Relaxed surfaces of AgLa3SiS7 (P63)

Miller indices refer to the conventional cell with roughly a = 10.4 Å, c = 5.8 Å. A slab's termination, or an adsorbate's site, needn't be the most stable one. Unless it was free, the lattice is the bulk crystal's, which may come from another functional.

A (10-10) slab (4 Ag, 12 La, 28 S and 4 Si atoms), relaxed in r2SCAN+rVV10:
48
Lattice="5.7969 0 0 0 10.4369 0 0 0 33.2487" pbc="T T F"
S 1.478 1.549 7.85
S 1.384 8.558 8.417
Si 2.163 0.009 9.077
La 2.574 6.024 9.102
S 4.257 10.398 9.28
S 5.513 5.617 9.446
La 5.624 2.49 9.932
S 2.737 3.455 10.455
La 5.56 8.408 10.955
S 1.363 0.31 11.1
S 2.706 7.502 11.391
Ag 5.716 5.215 11.911
Ag 2.835 5.179 12.163
S 5.638 2.929 12.852
La 2.676 2.072 13.176
S 4.238 10.06 13.194
S 5.62 6.998 13.627
La 2.646 7.723 14.302
S 2.728 4.727 14.533
S 1.36 10.434 15.142
Si 5.057 10.428 15.13
La 5.572 4.593 15.316
S 4.231 1.852 15.777
S 4.234 8.916 16.407
S 1.336 6.74 16.841
S 1.332 3.366 17.472
La 2.674 0.625 17.933
Si 2.158 5.228 18.119
S 4.259 5.222 18.107
S 5.626 0.492 18.716
La 5.545 7.933 18.947
S 2.721 8.658 19.621
La 5.574 3.147 20.073
S 1.34 5.595 20.055
S 2.74 2.289 20.397
Ag 5.733 0.04 21.086
Ag 2.817 0.003 21.337
S 5.604 8.153 21.858
S 4.262 4.908 22.149
La 2.661 7.248 22.294
S 5.636 1.764 22.793
La 2.726 2.729 23.316
S 2.615 10.038 23.803
S 1.358 5.257 23.969
La 5.472 9.632 24.147
Si 5.061 5.21 24.172
S 4.283 7.098 24.832
S 4.376 3.669 25.398

A (10-10) slab (4 Ag, 12 La, 28 S and 4 Si atoms), relaxed in r2SCAN+rVV10:
48
Lattice="5.7969 0 0 0 10.4369 0 0 0 33.7173" pbc="T T F"
Ag 0.124 10.369 7.971
S 5.751 8.065 8.56
S 4.12 4.891 8.901
La 2.704 7.408 9.195
S 5.663 1.872 9.341
La 2.635 2.495 10.013
S 2.798 10.064 10.068
Si 4.977 5.215 10.815
S 1.292 5.221 10.855
La 5.575 9.891 11.033
S 4.253 7.098 11.588
S 4.191 3.701 12.118
S 1.347 1.528 12.564
S 1.337 8.585 13.145
La 2.617 5.815 13.62
S 4.256 0.007 13.84
Si 2.156 10.435 13.831
S 5.602 5.676 14.472
La 5.54 2.699 14.711
S 2.712 3.373 15.275
La 5.542 8.341 15.741
S 1.334 0.343 15.778
S 2.71 7.528 16.062
Ag 2.882 5.224 16.858
Ag 5.78 5.213 16.86
S 5.609 2.909 17.655
S 4.232 10.094 17.939
La 2.643 2.096 17.976
S 5.61 7.064 18.443
La 2.642 7.738 19.006
S 2.703 4.761 19.246
Si 5.055 0.002 19.887
S 1.358 10.43 19.877
La 5.516 4.622 20.098
S 4.236 1.852 20.572
S 4.245 8.909 21.153
S 1.293 6.736 21.6
S 1.354 3.339 22.129
La 2.677 0.546 22.684
Si 2.078 5.222 22.902
S 4.191 5.216 22.862
S 5.697 0.373 23.649
La 5.534 7.942 23.705
S 2.764 8.565 24.377
La 5.603 3.029 24.523
S 1.221 5.546 24.816
S 2.853 2.372 25.157
Ag 3.023 0.068 25.746

A (10-11) slab (6 Ag, 18 La, 42 S and 6 Si atoms), relaxed in r2SCAN+rVV10 with the first 34 atoms held:
72
Lattice="10.4369 0 0 5.2185 10.7379 0 0 0 31.6109" pbc="T T F"
S 6.733 1.808 12.263
Si 5.218 3.319 12.262
S 12.278 9.076 12.7
La 11.04 3.391 12.817
S 8.134 8.402 13.132
S 10.437 0.353 13.218
Ag 10.437 7.824 13.706
S 5.218 4.454 14.032
La 13.555 6.764 14.097
S 4.756 0.573 14.71
La 7.922 5.885 14.661
La 7.734 0.329 14.781
S 10.899 5.718 14.853
S 8.923 2.979 14.956
S 1.859 2.476 15.278
La 7.318 10.187 15.345
S 5.563 7.648 15.404
Ag 10.437 9.389 16.146
Si 10.437 2.348 16.329
S 12.74 8.626 16.431
La 4.615 2.823 16.625
S 10.092 0.269 16.694
S 3.36 5.44 16.82
S 8.596 7.953 16.863
S 6.733 4.938 17.143
Si 5.218 6.449 17.142
S 7.06 1.467 17.579
La 11.04 6.52 17.697
S 2.915 0.794 18.011
S 10.437 3.483 18.098
Ag 5.218 0.216 18.585
S 5.218 7.584 18.911
La 13.555 9.894 18.977
La 7.922 9.014 19.541
S 12.826 6.143 7.959
S 8.092 5.315 8.342
Ag 10.464 5.714 8.309
La 2.85 3.925 9.447
S 10.091 8.427 9.834
La 8.162 3.039 9.926
La 12.927 8.068 10.022
S 14.114 10.689 9.97
S 10.886 2.825 10.054
S 7.112 10.13 10.266
La 7.463 7.182 10.395
S 5.546 4.444 10.46
Ag 10.438 6.339 11.154
Si 5.256 10.074 11.296
S 12.722 5.574 11.637
S 4.928 7.945 11.638
S 3.363 2.307 11.911
La 9.736 10.398 11.871
S 8.62 4.934 12.013
La 7.852 3.368 19.626
S 10.92 8.783 19.613
S 4.84 3.82 19.745
S 8.877 6.105 19.846
S 12.313 5.478 20.249
La 1.928 2.409 20.323
S 5.557 10.723 20.256
Ag 5.167 1.814 21.016
S 7.461 1.015 21.168
Si 10.404 5.599 21.309
La 4.593 6.201 21.263
S 3.463 0.274 21.721
S 10.002 3.553 21.718
S 13.768 8.601 21.706
S 6.602 8.02 22.054
Si 5.218 9.691 22.194
La 11.119 9.629 22.278
S 10.465 6.924 22.9
S 10.355 0.097 23.805

A (11-21) slab (6 Ag, 18 La, 42 S and 6 Si atoms), relaxed in r2SCAN+rVV10 with the first 26 atoms held:
72
Lattice="11.9388 0 0 -1.7473 11.8102 0 0 0 28.0731" pbc="T T F"
S 4.88 1.043 12.148
S 1.632 3.523 12.391
S 7.358 6.083 12.496
Si 0.704 5.428 12.681
S 10.375 8.36 12.723
S 7.903 2.599 12.949
La 10.954 2.148 13.089
Ag 8.445 9.786 13.182
S 1.187 0.157 13.294
S 10.622 5.033 13.261
La 4.721 7.16 13.398
La 5.601 11.469 13.467
S 4.954 4.11 13.818
S 1.725 6.611 14.087
La 0.522 9.461 14.51
La 3.149 1.959 14.58
Si 6.674 3.122 14.62
S 3.425 9.614 14.632
S 6.752 9.043 14.779
La 8.854 6.971 14.888
Ag 9.852 11.417 15.121
S 9.503 0.84 15.35
S 5.977 1.281 15.456
S 0.581 3.117 15.577
S 7.694 4.305 16.026
S 4.447 6.784 16.27
S 4.984 8.406 7.701
S 10.721 0.142 8.367
Ag 6.207 6.621 8.714
S 3.324 11.056 8.941
La 6.392 10.402 9.037
S 7.784 4.874 9.058
S 7.692 1.467 9.375
S 8.817 8.668 9.465
Si 9.738 1.371 9.705
La 1.77 3.744 9.738
La 3.102 8.229 9.669
S 2.245 0.945 9.789
S 10.785 3.134 10.233
S 3.956 5.461 10.354
S 0.621 6.269 10.642
Si 2.196 11.688 10.605
La 9.594 6.152 10.705
La -1.381 10.588 10.725
La 6.202 3.727 10.979
Ag 7.114 8.102 11.141
S 1.387 9.836 11.386
S 5.027 9.311 11.454
S 7.986 11.778 11.569
S 10.201 9.276 16.231
S 1.22 11.626 16.441
Si 3.567 8.715 16.595
S 10.633 5.821 16.905
Ag 1.016 1.24 17.093
La 1.665 5.191 17.154
S 1.584 8.215 17.196
La 7.431 10.644 17.375
S 4.064 3.448 17.472
S 7.722 7.52 17.701
La 10.107 2.863 17.804
S 4.596 9.9 17.963
La 6.168 5.187 18.16
La 5.108 0.788 18.266
S 11.283 0.229 18.632
S 7.864 1.219 18.573
Si 9.496 6.602 18.583
La -0.238 10.177 18.652
S 0.5 3.862 19.219
S 8.652 4.852 19.502
Ag 1.967 2.013 19.623
S 10.522 7.865 19.849
S 3.223 0.036 20.137

A (30-31) slab (8 Ag, 24 La, 56 S and 8 Si atoms), relaxed in r2SCAN+rVV10 with the first 37 atoms held:
96
Lattice="10.4369 0 0 5.2185 19.5994 0 0 0 28.1844" pbc="T T F"
Si 10.437 4.273 11.998
La 4.615 4.833 12.019
S 8.596 14.544 12.344
Ag 10.437 18.004 12.343
La 2.1 1.27 12.588
S 10.437 6.138 12.967
S 8.923 9.28 13.167
La 13.555 17.279 13.211
Si 5.218 13.378 13.335
S 10.092 2.652 13.35
S 7.06 4.132 13.521
S 3.36 12.344 13.558
Ag 5.218 0.976 13.68
S 12.296 9.005 13.696
La 11.04 13.716 13.781
S 5.563 18.697 13.904
S 6.733 12.068 14.088
La 7.922 16.797 14.138
S 2.915 3.763 14.231
S 4.756 7.071 14.151
S 7.522 0.457 14.308
La 7.734 6.895 14.335
S 5.218 15.243 14.304
S 10.899 16.748 14.388
Si 10.437 9.417 14.671
La 4.615 9.976 14.692
S 3.377 0.088 15.018
Ag 5.218 3.548 15.017
La 2.1 6.413 15.262
S 10.437 11.282 15.641
S 8.923 14.424 15.84
La 8.337 2.824 15.884
S 10.092 7.796 16.024
Si 5.218 18.522 16.008
S 7.06 9.276 16.194
S 13.797 17.487 16.231
Ag 5.218 6.12 16.353
S 14.186 18.413 7.854
S 7.124 18.187 8.338
S 12.886 13.506 8.392
S 10.112 16.496 8.797
S 8.12 13.026 8.973
Ag 10.551 13.188 8.993
La 12.99 16.216 9.143
Si 5.236 18.537 9.314
S 2.938 9.336 9.43
La 9.618 19.129 9.522
La 7.475 15.647 9.813
S 5.873 6.913 10.31
S 10.476 0.701 10.488
S 8.897 4.228 10.569
La 13.527 12.021 10.605
Si 4.312 8.243 10.717
S 4.971 16.841 10.666
S 12.265 18.637 10.876
Ag 10.451 15.366 10.961
S 1.866 3.768 11.078
La 11.125 8.56 11.219
S 5.544 13.54 11.245
S 4.861 1.905 11.321
La 7.929 11.814 11.411
S 2.828 6.925 11.531
S 10.842 11.543 11.537
La 7.959 1.786 11.63
S 8.126 18.159 11.623
S 5.178 9.903 11.82
S 12.7 14.912 11.804
La 11.071 18.817 16.319
S 12.366 14.208 16.446
S 10.717 4.365 16.556
La 2.472 2.45 16.795
S 10.378 0.813 16.919
S 7.535 5.604 16.866
S 2.899 8.896 16.925
S 6.643 17.193 16.876
La 4.644 15.14 17.011
La 7.857 11.925 17.072
S 5.581 2.143 17.156
S 4.895 12.35 17.282
Si 10.441 14.752 17.358
S 3.436 5.243 17.707
Ag 5.247 8.622 17.722
La 12.559 11.581 17.869
S 10.469 16.674 18.137
La 8.289 7.967 18.481
Si 10.512 4.277 18.722
S 10.135 13.135 18.706
La 6.024 4.412 18.863
S 8.634 3.302 19.053
La 2.858 7.542 19.434
S 1.603 3.083 19.479
S 10.577 6.33 19.478
S 7.779 10.49 19.466
Ag 5.309 10.73 19.537
S 5.744 7.131 19.737
S 2.953 10.244 20.166
